Relaxed structures from a DFT study of interstitial O in a stack of monoclinic HfO2(010) between Mo(110) electrodes with 5.6 more O per nm²

They can include metastable forms and reference structures, such as a clean host or a free molecule. Learned potentials proposed many of the starting structures, and made any amorphous part.

A periodic cell (Hf56Mo75O125), relaxed in r2SCAN:
256
Lattice="10.59 0 0 -1.6816 10.0883 0 -0.1836 -0.7258 30.254" pbc="T T T"
Mo 7.875 5.629 0.007
Mo 8.142 8.328 0.049
Mo 7.578 0.483 0.103
Mo 4.994 2.476 0.054
Mo 7.651 3.073 0.092
Mo -0.191 3.806 0.131
Mo -0.05 6.442 0.077
Mo 0.228 9.089 0.106
Mo 3.767 3.422 2.141
Mo 4.009 6.106 2.128
Mo 4.241 8.776 2.123
Mo 7.007 9.481 2.148
Mo 0.791 0.028 2.154
Mo 3.501 0.708 2.18
Mo 6.195 1.373 2.158
Mo 8.975 2.076 2.248
Mo 1.039 2.704 2.174
Mo 6.465 4.092 2.247
Mo 9.147 4.761 2.247
Mo 1.312 5.433 2.223
Mo 6.677 6.774 2.215
Mo -1.16 7.407 2.221
Mo 1.546 8.086 2.207
Mo 7.431 0.392 4.397
Mo 10.133 1.055 4.401
Mo 2.272 1.731 4.396
Mo 4.97 2.406 4.378
Mo 7.681 3.085 4.395
Mo -0.181 3.751 4.43
Mo 2.53 4.438 4.389
Mo 5.207 5.09 4.409
Mo 7.945 5.767 4.434
Mo 0.067 6.432 4.439
Mo 2.793 7.13 4.41
Mo 5.498 7.785 4.381
Mo 8.215 8.465 4.426
Mo 0.321 9.117 4.419
Mo 3.044 9.795 4.372
Mo 6.212 1.361 6.528
Mo 3.513 0.737 6.589
Mo 8.943 2.055 6.614
Mo 1.081 2.754 6.553
Mo 6.425 4.079 6.581
Mo 9.188 4.769 6.633
Mo 1.289 5.441 6.648
Mo 3.989 6.112 6.647
Mo 6.7 6.764 6.603
Mo 1.56 8.14 6.643
Mo 4.268 8.808 6.638
Mo 6.979 9.432 6.628
Mo 0.796 0.023 6.658
Mo 3.745 3.421 6.664
Mo -1.175 7.418 6.686
Mo 10.226 1.288 8.699
Mo 5.031 2.282 8.724
Mo 7.599 2.935 8.698
Mo 0.289 9.179 8.734
Mo 2.262 1.709 8.8
Mo 2.417 4.333 8.829
Mo 7.877 5.643 8.751
Mo 5.506 7.72 8.84
Mo 3.175 9.784 8.759
Mo 7.469 0.422 8.854
Mo -0.191 3.904 8.867
Mo 5.302 5.127 8.86
Mo 2.688 7.175 8.865
Mo 8.014 8.436 8.918
Mo 0.096 6.535 8.96
O 9.337 0.097 10.003
O 3.577 5.507 10.063
O 9.428 5.421 10.203
O -0.887 8.129 10.187
O 3.977 8.14 10.304
O -0.269 2.519 10.536
O 2.358 2.914 10.505
O 2.135 0.259 10.577
O 4.978 2.818 10.647
O 6.549 5.268 10.57
O 1.394 7.103 10.637
O 6.785 7.857 10.578
O 7.752 2.951 10.674
O 7.038 0.389 10.916
Hf 3.627 1.499 11.527
Hf 8.788 1.459 11.61
Hf 8.048 6.44 11.594
Hf 2.916 6.424 11.791
Hf 0.308 8.696 11.923
Hf 0.889 3.447 11.995
Hf 6.307 3.62 11.992
Hf 5.51 8.781 12.012
O 2.543 4.644 12.497
O 2.055 9.744 12.479
O 8.874 -0.289 12.705
O 7.979 4.801 12.711
O -1.149 7.373 12.846
O 2.204 2.205 13.032
O 4.186 7.43 12.966
O -0.485 2.298 13.098
O 4.856 2.289 13.069
O 6.796 7.321 13.127
O 1.54 7.383 13.147
O 7.49 2.321 13.156
O 5.214 4.827 13.223
O 0.073 4.776 13.336
O 1.01 -0.299 13.361
O 6.295 -0.259 13.532
Hf 3.602 3.682 14.072
Hf 8.197 8.693 14.094
Hf 2.924 8.766 14.19
Hf 8.868 3.826 14.27
Hf 0.93 1.372 14.607
Hf 6.266 1.443 14.64
Hf 5.48 6.328 14.634
Hf 0.335 6.422 14.614
O 3.45 5.547 14.836
O 9.852 0.31 15.244
O 4.497 0.416 15.226
O 7.022 5.123 15.314
O 9.397 5.365 15.45
O 2.371 2.797 15.559
O 4.99 2.904 15.624
O -0.978 7.84 15.581
O 6.933 7.805 15.645
O 4.272 7.916 15.629
O 7.695 2.732 15.662
O -0.253 2.785 15.709
O 1.665 7.853 15.659
O 7.177 0.337 16.097
O 1.89 0.357 16.067
O 1.229 5.388 16.074
O 5.103 5.662 16.599
Hf 8.195 6.483 16.644
Hf 3.613 1.459 16.737
Hf 3.03 6.356 16.703
Hf 8.9 1.411 16.753
Hf 6.227 3.982 17.001
Hf 0.292 8.693 17.144
Hf 1.049 3.674 17.159
Hf 5.539 8.675 17.159
O 3.653 -0.297 17.815
O 8.946 -0.34 17.828
O 2.845 4.66 17.832
O 8.01 4.791 17.774
O -1.154 7.343 18.141
O -0.384 2.29 18.22
O 4.902 2.303 18.169
O 2.249 2.274 18.269
O 7.588 2.306 18.279
O 1.491 7.32 18.3
O 6.791 7.305 18.295
O 4.116 7.386 18.262
O 0.114 4.74 18.616
O 1.024 -0.336 18.664
O 6.306 -0.307 18.662
O 5.549 4.623 18.868
Hf 3.733 3.668 19.348
Hf 8.938 3.699 19.256
Hf 2.875 8.734 19.304
Hf 8.182 8.707 19.29
Hf 0.978 1.404 19.731
Hf 6.296 1.457 19.68
Hf 0.173 6.46 19.725
Hf 5.466 6.458 19.738
O 4.539 0.382 20.406
O 9.844 0.359 20.405
O 3.688 5.436 20.401
O 8.962 5.446 20.361
O 2.421 2.796 20.804
O 7.707 2.844 20.786
O 1.589 7.868 20.811
O 6.884 7.877 20.795
O -0.243 2.821 20.858
O 5.063 2.793 20.9
O -1.048 7.846 20.861
O 4.23 7.854 20.915
O 7.196 0.396 21.239
O 1.057 5.412 21.241
O 1.894 0.376 21.274
O 6.324 5.466 21.322
Hf 3.651 1.403 21.894
Hf 8.935 1.439 21.866
Hf 2.807 6.478 21.904
Hf 8.094 6.476 21.883
Hf 1.065 3.653 22.309
Hf 6.356 3.686 22.311
Hf 0.232 8.712 22.322
Hf 5.513 8.742 22.32
O 3.644 -0.31 23.047
O 8.942 -0.285 23.017
O 2.811 4.725 22.994
O 8.115 4.733 22.965
O -0.35 2.264 23.38
O 4.92 2.279 23.394
O 7.577 2.295 23.431
O -1.211 7.346 23.39
O 1.435 7.33 23.448
O 2.284 2.288 23.495
O 4.069 7.337 23.451
O 6.725 7.353 23.455
O 6.266 -0.311 23.836
O 0.17 4.717 23.818
O 1.033 -0.325 23.873
O 5.454 4.713 23.86
Hf 9.002 3.686 24.438
Hf 3.696 3.681 24.47
Hf 2.872 8.758 24.52
Hf 8.175 8.755 24.454
Hf 6.271 1.446 24.897
Hf 0.163 6.43 24.89
Hf 5.454 6.453 24.919
Hf 1.024 1.394 24.964
O 3.722 5.358 25.646
O 9.002 5.418 25.571
O 9.947 0.314 25.698
O 4.61 0.354 25.749
O 7.685 2.87 25.901
O 1.605 7.8 25.936
O 6.937 7.869 25.925
O -0.265 2.809 25.988
O 5.081 2.817 26.026
O 2.378 2.874 26.019
O -1.023 7.84 26.102
O 4.257 7.767 26.208
O 7.292 0.344 26.287
O 1.025 5.411 26.448
O 6.394 5.481 26.437
O 2.09 0.361 26.484
Hf 8.889 1.515 27.036
Hf 3.693 1.655 27.144
Hf 2.786 6.369 27.117
Hf 8.155 6.489 27.108
Hf 0.3 8.65 27.404
Hf 5.691 8.756 27.364
Hf 0.903 3.596 27.547
Hf 6.424 3.731 27.496
O 8.087 4.827 28.238
O 7.409 2.193 28.341
O 8.711 -0.095 28.408
O -0.434 2.23 28.491
O 2.182 2.338 28.538
O 4.744 3.048 28.521
O 2.148 4.935 28.544
O 6.811 7.38 28.503
O 1.954 7.796 28.483
O -0.889 7.197 28.688
O 4.221 6.058 28.843
O 1.127 -0.29 28.937
O 3.949 0.477 28.86
O 4.512 8.778 29.044
Mo 9.944 0.369 30.074
Mo 2.149 0.992 30.203
Mo 2.194 3.659 30.232
Mo 5.029 4.457 30.178
Mo 2.5 6.33 30.168
Mo 5.408 7.062 30.175
Mo 2.691 8.994 30.2

A periodic cell (Hf56Mo75O125), relaxed in r2SCAN:
256
Lattice="10.59 0 0 -1.6816 10.0883 0 -0.1836 -0.7258 30.254" pbc="T T T"
Mo 4.996 2.489 0.047
Mo 7.868 5.637 0.001
Mo 8.145 8.34 0.041
Mo 7.578 0.496 0.096
Mo 7.647 3.088 0.09
Mo -0.191 3.821 0.128
Mo -0.054 6.451 0.071
Mo 0.236 9.091 0.095
Mo 0.791 0.038 2.143
Mo 3.765 3.436 2.134
Mo 4.009 6.12 2.123
Mo 4.241 8.788 2.12
Mo 7.008 9.495 2.143
Mo 3.502 0.722 2.171
Mo 6.195 1.387 2.154
Mo 8.978 2.09 2.24
Mo 1.04 2.716 2.171
Mo 6.464 4.107 2.245
Mo 9.149 4.775 2.243
Mo 1.312 5.445 2.22
Mo 6.678 6.789 2.21
Mo -1.161 7.421 2.216
Mo 1.546 8.098 2.206
Mo 7.433 0.41 4.385
Mo 10.131 1.071 4.394
Mo 2.268 1.749 4.383
Mo 4.967 2.421 4.37
Mo 7.683 3.102 4.388
Mo -0.183 3.768 4.428
Mo 2.529 4.458 4.383
Mo 5.206 5.106 4.402
Mo 7.943 5.782 4.429
Mo 0.064 6.446 4.435
Mo 2.791 7.143 4.404
Mo 5.498 7.799 4.383
Mo 8.215 8.479 4.422
Mo 0.322 9.137 4.412
Mo 3.044 9.811 4.364
Mo 6.222 1.386 6.513
Mo 1.081 2.772 6.544
Mo 0.796 0.04 6.647
Mo 3.519 0.754 6.585
Mo 8.941 2.071 6.61
Mo 3.744 3.441 6.647
Mo 6.422 4.096 6.565
Mo 9.183 4.782 6.629
Mo 6.694 6.781 6.61
Mo 1.549 8.142 6.624
Mo 4.267 8.82 6.614
Mo 6.977 9.447 6.621
Mo 1.29 5.464 6.655
Mo 3.985 6.134 6.653
Mo -1.178 7.434 6.679
Mo 10.229 1.303 8.683
Mo 5.044 2.361 8.722
Mo 7.587 2.949 8.7
Mo 7.875 5.646 8.742
Mo 0.292 9.2 8.727
Mo 3.1 9.837 8.652
Mo 7.442 0.406 8.832
Mo 2.267 1.728 8.8
Mo 2.413 4.326 8.826
Mo 5.288 5.127 8.838
Mo -0.194 3.919 8.866
Mo 2.716 7.221 8.888
Mo 5.475 7.765 8.864
Mo 8.024 8.439 8.9
Mo 0.096 6.556 8.954
O 9.337 0.097 9.974
O 3.559 5.468 10.061
O 9.425 5.438 10.199
O -0.874 8.155 10.168
O -0.251 2.541 10.523
O 2.395 2.919 10.521
O 4.066 7.944 10.493
O 2.159 0.269 10.598
O 6.522 5.262 10.569
O 1.389 7.103 10.635
O 6.808 7.858 10.556
O 4.998 2.752 10.684
O 7.747 2.943 10.669
O 7.024 0.362 10.899
Hf 8.796 1.427 11.558
Hf 3.637 1.486 11.572
Hf 8.035 6.42 11.578
Hf 2.924 6.436 11.776
Hf 0.309 8.697 11.918
Hf 0.964 3.431 11.988
Hf 6.307 3.624 12.005
Hf 5.469 8.762 12.004
O 2.078 9.719 12.493
O 2.611 4.678 12.627
O 7.946 4.779 12.706
O 7.194 9.783 12.674
O -1.171 7.388 12.815
O -0.423 2.243 13.039
O 2.247 2.19 13.048
O 4.881 2.301 13.122
O 7.53 2.283 13.123
O 6.762 7.306 13.086
O 4.131 7.393 13.07
O 1.504 7.371 13.164
O 0.08 4.744 13.277
O 5.278 4.832 13.321
O 1.042 -0.306 13.376
O 6.295 -0.295 13.554
Hf 8.956 3.682 14.139
Hf 8.189 8.717 14.087
Hf 3.672 3.689 14.185
Hf 2.893 8.748 14.232
Hf 0.961 1.365 14.615
Hf 6.256 1.451 14.639
Hf 0.214 6.419 14.55
Hf 5.485 6.483 14.583
O 9.026 5.485 15.065
O 9.856 0.333 15.229
O 4.492 0.397 15.242
O 3.7 5.418 15.235
O -0.299 2.798 15.647
O 2.351 2.802 15.584
O 7.663 2.807 15.584
O -0.987 7.846 15.606
O 6.923 7.883 15.568
O 5.004 2.843 15.728
O 1.667 7.805 15.692
O 4.288 7.844 15.69
O 6.456 5.411 15.941
O 1.038 5.367 16.015
O 1.902 0.342 16.06
O 7.162 0.368 16.095
Hf 8.168 6.481 16.646
Hf 8.874 1.436 16.744
Hf 3.601 1.45 16.756
Hf 2.879 6.351 16.852
Hf 0.872 3.681 17.209
Hf 6.334 3.826 17.247
Hf 0.265 8.696 17.17
Hf 5.515 8.726 17.195
O 8.34 4.641 17.466
O 3.639 -0.292 17.84
O 8.935 -0.329 17.816
O 4.76 5.003 17.946
O 2.399 4.764 18.015
O 7.531 2.239 18.239
O -0.448 2.282 18.215
O 2.198 2.285 18.234
O -1.186 7.339 18.159
O 6.769 7.281 18.203
O 4.085 7.421 18.227
O 4.871 2.341 18.257
O 1.449 7.336 18.32
O 0.995 -0.324 18.657
O 6.286 -0.277 18.673
O -0.01 4.733 18.701
Hf 3.594 3.682 19.238
O 6.69 4.498 19.213
Hf 8.765 3.8 19.293
Hf 2.888 8.73 19.342
Hf 8.16 8.703 19.293
Hf 5.55 6.172 19.578
Hf 0.917 1.418 19.736
Hf 6.263 1.465 19.749
Hf 0.139 6.455 19.758
O 4.536 0.386 20.436
O 9.82 0.352 20.404
O 3.765 5.365 20.381
O 8.94 5.486 20.435
O 2.361 2.8 20.769
O 1.582 7.86 20.821
O 6.885 7.863 20.757
O -0.287 2.816 20.884
O 5.003 2.836 20.89
O 7.674 2.763 20.85
O 4.199 7.836 20.894
O -1.058 7.873 20.872
O 7.178 0.355 21.249
O 1.088 5.405 21.225
O 1.872 0.384 21.264
O 6.223 5.548 21.459
Hf 3.615 1.435 21.88
Hf 8.918 1.419 21.886
Hf 2.842 6.46 21.868
Hf 8.047 6.51 21.923
Hf 1.041 3.655 22.297
Hf 6.32 3.708 22.301
Hf 0.228 8.721 22.317
Hf 5.493 8.686 22.272
O 3.625 -0.29 23.043
O 8.933 -0.309 23.014
O 2.823 4.713 22.977
O 8.093 4.731 22.964
O -0.368 2.259 23.403
O 4.9 2.278 23.387
O 7.56 2.292 23.449
O 1.438 7.328 23.44
O 4.063 7.314 23.446
O -1.219 7.355 23.405
O 2.26 2.294 23.484
O 6.716 7.36 23.486
O 6.257 -0.332 23.824
O 0.154 4.721 23.81
O 1.021 -0.32 23.879
O 5.456 4.688 23.917
Hf 8.976 3.689 24.431
Hf 3.683 3.683 24.466
Hf 2.86 8.759 24.489
Hf 8.16 8.765 24.46
Hf 6.256 1.431 24.874
Hf 0.153 6.435 24.874
Hf 5.438 6.451 24.922
Hf 1.001 1.404 24.951
O 8.982 5.425 25.567
O 4.591 0.345 25.741
O 9.934 0.32 25.708
O 3.697 5.357 25.651
O 7.67 2.875 25.91
O 1.596 7.804 25.934
O 6.929 7.873 25.939
O -0.283 2.819 25.996
O 5.069 2.804 26.029
O 2.362 2.874 26.017
O -1.034 7.84 26.111
O 4.246 7.764 26.217
O 7.279 0.35 26.29
O 2.077 0.367 26.485
O 1.006 5.419 26.451
O 6.372 5.493 26.461
Hf 8.876 1.523 27.035
Hf 3.683 1.649 27.131
Hf 2.771 6.379 27.108
Hf 8.143 6.489 27.104
Hf 0.29 8.659 27.385
Hf 5.68 8.761 27.357
Hf 0.897 3.6 27.534
Hf 6.411 3.728 27.479
O 8.078 4.827 28.24
O 7.401 2.2 28.349
O 8.697 -0.086 28.415
O -0.436 2.227 28.496
O 2.177 2.345 28.539
O 4.736 3.06 28.524
O 2.143 4.942 28.541
O 6.806 7.391 28.513
O 1.932 7.806 28.496
O -0.9 7.2 28.705
O 4.213 6.068 28.849
O 1.128 -0.287 28.935
O 3.949 0.488 28.859
O 4.508 8.785 29.047
Mo 9.942 0.384 30.067
Mo 2.152 0.997 30.196
Mo 2.188 3.668 30.222
Mo 5.025 4.472 30.175
Mo 2.497 6.338 30.163
Mo 5.405 7.074 30.172
Mo 2.691 9.008 30.199

A periodic cell (Hf56Mo75O125), relaxed in r2SCAN:
256
Lattice="10.59 0 0 -1.6816 10.0883 0 -0.1836 -0.7258 30.254" pbc="T T T"
Mo 7.864 5.641 0.013
Mo 7.567 0.496 0.107
Mo 4.984 2.491 0.059
Mo 7.64 3.086 0.098
Mo -0.2 3.82 0.136
Mo -0.06 6.456 0.082
Mo 8.13 8.341 0.051
Mo 0.219 9.104 0.11
Mo 3.755 3.436 2.144
Mo 3.996 6.12 2.132
Mo 4.228 8.79 2.128
Mo 0.78 0.044 2.157
Mo 3.49 0.723 2.183
Mo 6.183 1.387 2.161
Mo 1.027 2.718 2.18
Mo 1.3 5.448 2.228
Mo 6.665 6.789 2.217
Mo -1.172 7.421 2.224
Mo 1.533 8.101 2.212
Mo 6.996 9.496 2.152
Mo 8.963 2.091 2.252
Mo 6.454 4.107 2.253
Mo 9.136 4.776 2.251
Mo 7.42 0.407 4.402
Mo 10.123 1.07 4.406
Mo 2.262 1.746 4.402
Mo 4.96 2.422 4.383
Mo 7.67 3.1 4.4
Mo -0.193 3.766 4.436
Mo 2.519 4.452 4.394
Mo 5.195 5.104 4.412
Mo 7.933 5.781 4.439
Mo 0.056 6.446 4.444
Mo 2.783 7.145 4.415
Mo 5.488 7.798 4.384
Mo 8.205 8.481 4.43
Mo 0.31 9.133 4.422
Mo 3.034 9.811 4.375
Mo 6.202 1.38 6.535
Mo 3.503 0.758 6.593
Mo 8.933 2.074 6.621
Mo 1.072 2.777 6.563
Mo 6.416 4.095 6.591
Mo 9.172 4.785 6.641
Mo 6.685 6.775 6.602
Mo 1.549 8.157 6.644
Mo 4.257 8.824 6.641
Mo 6.966 9.449 6.629
Mo 0.786 0.044 6.662
Mo 3.739 3.439 6.671
Mo 1.277 5.46 6.652
Mo 3.974 6.126 6.654
Mo -1.188 7.435 6.685
Mo 10.22 1.304 8.696
Mo 5.03 2.292 8.727
Mo 7.603 2.946 8.72
Mo 0.282 9.203 8.729
Mo 2.267 1.725 8.816
Mo 2.406 4.352 8.846
Mo 7.865 5.664 8.761
Mo 5.499 7.719 8.839
Mo 3.173 9.789 8.76
Mo 7.47 0.444 8.853
Mo -0.183 3.919 8.882
Mo 5.294 5.14 8.879
Mo 2.674 7.191 8.868
Mo 7.995 8.44 8.912
Mo 0.078 6.544 8.956
O 9.346 0.096 10.001
O 3.566 5.524 10.093
O 9.395 5.456 10.212
O -0.905 8.151 10.168
O 3.971 8.186 10.276
O -0.239 2.545 10.536
O 2.41 2.943 10.521
O 2.088 0.318 10.566
O 6.536 5.261 10.59
O 1.354 7.096 10.624
O 6.765 7.863 10.58
O 5.008 2.83 10.651
O 7.774 2.959 10.7
O 7.044 0.405 10.923
Hf 3.683 1.491 11.53
Hf 8.818 1.442 11.596
Hf 7.997 6.428 11.621
Hf 2.845 6.405 11.803
Hf 0.276 8.7 11.866
Hf 0.969 3.419 12.003
Hf 6.336 3.604 12.04
Hf 5.457 8.788 11.996
O 2.109 9.633 12.262
O 8.854 -0.293 12.716
O 2.565 4.684 12.666
O 7.937 4.803 12.777
O -1.222 7.394 12.872
O 2.313 2.202 13.012
O 4.117 7.394 12.952
O -0.367 2.219 13.064
O 4.947 2.31 13.063
O 6.721 7.328 13.1
O 7.579 2.294 13.185
O 1.443 7.368 13.163
O 0.03 4.757 13.283
O 5.278 4.843 13.311
O -0.564 9.757 13.375
O 6.187 -0.301 13.515
Hf 8.162 8.749 14.144
Hf 2.771 8.819 14.126
Hf 3.725 3.657 14.174
Hf 8.989 3.669 14.154
Hf 1.166 1.326 14.624
Hf 0.128 6.428 14.568
Hf 5.452 6.477 14.589
Hf 6.237 1.338 14.709
O 4.035 0.552 14.785
O 3.7 5.433 15.207
O 10.159 0.293 15.307
O 9.024 5.386 15.251
O 7.772 0.225 15.526
O -0.177 2.798 15.632
O 2.438 2.804 15.597
O -1.058 7.814 15.646
O 6.889 7.818 15.586
O 1.563 7.878 15.648
O 4.194 7.879 15.598
O 7.727 2.8 15.682
O 5.053 2.893 15.672
O 1.077 5.391 15.995
O 6.357 5.374 16.016
O 1.935 0.368 16.203
O 5.689 0.47 16.543
Hf 9.044 1.425 16.624
Hf 3.773 1.299 16.741
Hf 2.796 6.489 16.709
Hf 8.044 6.481 16.729
Hf 5.378 9.039 16.998
Hf 1.102 3.658 17.144
Hf 6.356 3.656 17.177
Hf 0.197 8.687 17.19
O 8.867 -0.253 17.794
O 2.793 4.739 17.798
O 8.064 4.735 17.835
O 3.589 -0.358 17.928
O -0.324 2.296 18.18
O -1.246 7.341 18.193
O 4.032 7.359 18.173
O 6.711 7.364 18.246
O 2.311 2.293 18.291
O 4.941 2.337 18.265
O 7.598 2.259 18.272
O 1.406 7.291 18.289
O 0.146 4.728 18.63
O 5.429 4.769 18.639
O 0.939 -0.328 18.668
O 6.373 -0.404 18.848
Hf 3.7 3.702 19.303
Hf 9.002 3.669 19.277
Hf 8.081 8.747 19.262
Hf 2.871 8.703 19.352
Hf 0.991 1.412 19.723
Hf 6.298 1.415 19.745
Hf 0.129 6.448 19.744
Hf 5.427 6.524 19.675
O 4.543 0.377 20.437
O 9.801 0.391 20.393
O 3.676 5.447 20.395
O 8.985 5.41 20.395
O 2.42 2.814 20.812
O 7.712 2.827 20.78
O 1.563 7.857 20.812
O 6.845 7.895 20.785
O -0.226 2.812 20.86
O 5.056 2.825 20.887
O 4.208 7.843 20.929
O -1.093 7.855 20.87
O 6.333 5.451 21.218
O 1.886 0.379 21.263
O 7.17 0.413 21.325
O 1.048 5.413 21.256
Hf 3.64 1.424 21.894
Hf 8.931 1.436 21.89
Hf 2.792 6.465 21.91
Hf 8.07 6.488 21.86
Hf 1.06 3.655 22.316
Hf 6.345 3.711 22.293
Hf 0.209 8.715 22.32
Hf 5.494 8.733 22.342
O 3.625 -0.299 23.048
O 8.935 -0.294 23.027
O 2.798 4.728 23.006
O 8.088 4.756 22.966
O -0.361 2.273 23.387
O 4.912 2.287 23.391
O 7.565 2.317 23.436
O -1.227 7.349 23.393
O 1.418 7.339 23.449
O 6.709 7.342 23.448
O 2.275 2.29 23.502
O 4.051 7.344 23.46
O 0.153 4.724 23.82
O 5.433 4.732 23.837
O 1.02 -0.318 23.873
O 6.256 -0.313 23.859
Hf 8.984 3.703 24.436
Hf 3.69 3.683 24.474
Hf 2.85 8.773 24.519
Hf 8.169 8.752 24.46
Hf 6.262 1.457 24.895
Hf 0.15 6.438 24.888
Hf 5.438 6.458 24.923
Hf 1.012 1.399 24.971
O 8.989 5.428 25.575
O 9.939 0.317 25.704
O 3.717 5.36 25.653
O 4.595 0.368 25.752
O 7.677 2.879 25.907
O 1.593 7.808 25.939
O 6.921 7.875 25.923
O -0.276 2.817 25.991
O 5.073 2.827 26.027
O 2.368 2.881 26.023
O -1.035 7.847 26.108
O 4.245 7.771 26.218
O 7.28 0.356 26.293
O 1.016 5.42 26.448
O 6.385 5.484 26.434
O 2.079 0.369 26.489
Hf 8.881 1.523 27.038
Hf 3.683 1.665 27.148
Hf 2.776 6.378 27.119
Hf 8.142 6.497 27.11
Hf 0.289 8.658 27.409
Hf 5.678 8.767 27.366
Hf 0.893 3.608 27.548
Hf 6.416 3.738 27.5
O 8.075 4.838 28.244
O 7.403 2.203 28.346
O 8.701 -0.085 28.413
O -0.448 2.247 28.495
O 2.172 2.352 28.543
O 4.734 3.06 28.523
O 2.137 4.948 28.548
O 6.798 7.389 28.504
O 1.946 7.807 28.486
O -0.898 7.208 28.695
O 4.211 6.068 28.849
O 1.118 -0.277 28.94
O 3.938 0.491 28.865
O 4.501 8.793 29.047
Mo 9.934 0.379 30.079
Mo 2.138 1.006 30.207
Mo 2.181 3.673 30.236
Mo 5.017 4.471 30.181
Mo 2.488 6.343 30.171
Mo 5.396 7.076 30.179
Mo 2.68 9.007 30.203
